Relaxed crystal structures

Si3O4 (C2), relaxed in r2SCAN:
{"group": "C2", "cell": {"a": 7.723, "b": 4.881, "c": 5.101, "beta": 100.92}, "sites": [["Si", "2a", 0, 0, 0], ["Si", "4c", 0.7363, 0.6818, 0.3118], ["O", "4c", 0.8957, 0.795, 0.175], ["O", "4c", 0.6912, -0.0979, 0.5274]]}

Si27O52 (C2), relaxed in r2SCAN:
{"group": "C2", "cell": {"a": 13.799, "b": 14.736, "c": 9.884, "beta": 95.92}, "sites": [["Si", "2a", 0, 0.022, 0], ["Si", "2a", 0, 0.3245, 0], ["Si", "2a", 0, 0.656, 0], ["Si", "4c", 0.3303, -0.0087, 0.3268], ["Si", "4c", 0.3379, 0.3265, 0.3367], ["Si", "4c", 0.3348, 0.6574, 0.336], ["Si", "4c", 0.1985, 0.9325, 0.9379], ["Si", "4c", 0.2007, 0.2625, 0.9285], ["Si", "4c", 0.1977, 0.5937, 0.9386], ["Si", "4c", 0.5313, 0.9233, 0.2675], ["Si", "4c", 0.5352, 0.2549, 0.2691], ["Si", "4c", 0.5288, 0.5907, 0.2327], ["Si", "4c", 0.868, 0.9251, 0.6118], ["Si", "4c", 0.8679, 0.2529, 0.6146], ["Si", "4c", 0.8638, 0.5895, 0.598], ["O", "4c", 0.0897, 0.9527, 0.9758], ["O", "4c", 0.0849, 0.2621, 0.9471], ["O", "4c", 0.0811, 0.5942, 0.9395], ["O", "4c", 0.4149, 0.9287, 0.275], ["O", "4c", 0.4207, 0.2589, 0.2902], ["O", "4c", 0.4167, 0.5989, 0.2701], ["O", "4c", 0.7515, 0.9273, 0.6186], ["O", "4c", 0.7519, 0.2654, 0.6232], ["O", "4c", 0.7492, 0.5909, 0.619], ["O", "4c", 0.0511, 0.3888, 0.1184], ["O", "4c", 0.0518, 0.7183, 0.1198], ["O", "4c", 0.3789, 0.056, 0.4467], ["O", "4c", 0.3845, 0.3905, 0.4603], ["O", "4c", 0.3842, 0.7103, 0.4685], ["O", "4c", 0.722, 0.0543, 0.7936], ["O", "4c", 0.6999, 0.3921, 0.7876], ["O", "4c", 0.7135, 0.7293, 0.7757], ["O", "4c", 0.2572, 0.0274, 0.9415], ["O", "4c", 0.248, 0.3621, 0.9523], ["O", "4c", 0.2446, 0.6935, 0.961], ["O", "4c", 0.5803, 0.0217, 0.292], ["O", "4c", 0.5818, 0.3544, 0.2787], ["O", "4c", 0.5842, 0.6886, 0.2618], ["O", "4c", 0.9159, 0.0223, 0.6531], ["O", "4c", 0.9205, 0.3512, 0.6223], ["O", "4c", 0.9098, 0.6898, 0.6164]]}

V10Si3O16 (R-3m), relaxed in r2SCAN:
{"group": "R-3m", "cell": {"a": 5.94, "c": 28.567}, "sites": [["V", "9e", 0.5, 0, 0], ["V", "3b", 0, 0, 0.5], ["V", "18h", 0.1606, 0.8394, 0.0868], ["Si", "3a", 0, 0, 0], ["Si", "6c", 0, 0, 0.1894], ["O", "6c", 0, 0, 0.132], ["O", "6c", 0, 0, 0.3782], ["O", "18h", 0.858, 0.142, 0.0362], ["O", "18h", 0.1527, 0.8473, 0.2071]]}

V14Si5O24 (P-3m1), relaxed in r2SCAN:
{"group": "P-3m1", "cell": {"a": 5.889, "c": 14.332}, "sites": [["V", "3e", 0.5, 0, 0], ["V", "6i", 0.1624, 0.8376, 0.1747], ["V", "2d", "1/3", "2/3", 0.3351], ["V", "3f", 0.5, 0, 0.5], ["Si", "1a", 0, 0, 0], ["Si", "2d", "2/3", "1/3", 0.2942], ["Si", "2c", 0, 0, 0.3795], ["O", "6i", 0.8577, 0.1423, 0.0731], ["O", "2d", "1/3", "2/3", 0.0891], ["O", "2c", 0, 0, 0.2651], ["O", "6i", 0.5138, 0.4862, 0.2566], ["O", "2d", "2/3", "1/3", 0.4093], ["O", "6i", 0.1537, 0.8463, 0.4157]]}

V2SiO4 (Pmma), relaxed in r2SCAN:
{"group": "Pmma", "cell": {"a": 5.864, "b": 11.537, "c": 8.368}, "sites": [["V", "2a", 0, 0, 0], ["V", "4k", 0.25, 0.1269, 0.7275], ["V", "4g", 0, 0.2522, 0], ["V", "4k", 0.25, 0.3779, 0.7512], ["V", "2d", 0, 0.5, 0.5], ["Si", "2e", 0.25, 0, 0.3571], ["Si", "4k", 0.25, 0.2532, 0.3667], ["Si", "2f", 0.25, 0.5, 0.1241], ["O", "4i", 0.5143, 0, 0.7414], ["O", "4k", 0.25, 0.1277, 0.9707], ["O", "4k", 0.25, 0.123, 0.4638], ["O", "8l", 0.5188, 0.2527, 0.7407], ["O", "4k", 0.25, 0.3609, 0.4938], ["O", "4k", 0.25, 0.3867, 0.006], ["O", "4j", 0.5242, 0.5, 0.7572]]}

V2SiO4 (Imma), relaxed in r2SCAN:
{"group": "Imma", "cell": {"a": 5.82, "b": 23.164, "c": 8.294}, "sites": [["V", "4a", 0, 0, 0], ["V", "8h", 0, 0.1237, 1.0012], ["V", "4e", 0, 0.25, 0.9789], ["V", "8g", 0.25, 0.186, 0.25], ["V", "8g", 0.25, 0.9364, 0.25], ["Si", "8h", 0, 0.1863, 0.6162], ["Si", "8h", 0, 0.0613, 0.3743], ["O", "4e", 0, 0.25, 0.2265], ["O", "4e", 0, 0.25, 0.7146], ["O", "8h", 0, 0.1324, 0.7428], ["O", "8h", 0, 0.1182, 0.2567], ["O", "8h", 0, 0.0035, 0.2583], ["O", "16j", 0.2669, 0.1864, 0.992], ["O", "16j", 0.2714, 0.0619, 0.0082]]}

V2SiO4 (Pmma), relaxed in r2SCAN:
{"group": "Pmma", "cell": {"a": 5.824, "b": 14.494, "c": 8.263}, "sites": [["V", "2e", 0.25, 0, 0.7293], ["V", "4g", 0, 0.1021, 0], ["V", "4k", 0.25, 0.2013, 0.7488], ["V", "4h", 0, 0.2994, 0.5], ["V", "4k", 0.25, 0.4012, 0.7479], ["V", "2b", 0, 0.5, 0], ["Si", "4k", 0.25, 0.1018, 0.3663], ["Si", "4k", 0.25, 0.3013, 0.1242], ["Si", "2f", 0.25, 0.5, 0.3747], ["O", "2e", 0.25, 0, 0.9775], ["O", "2e", 0.25, 0, 0.4651], ["O", "8l", 0.5166, 0.1015, 0.7415], ["O", "4k", 0.25, 0.1889, 0.4914], ["O", "4k", 0.25, 0.2102, 0.0067], ["O", "8l", 0.5204, 0.301, 0.7586], ["O", "4k", 0.25, 0.3935, 0.008], ["O", "4k", 0.25, 0.4073, 0.4904], ["O", "4j", 0.52, 0.5, 0.7409]]}
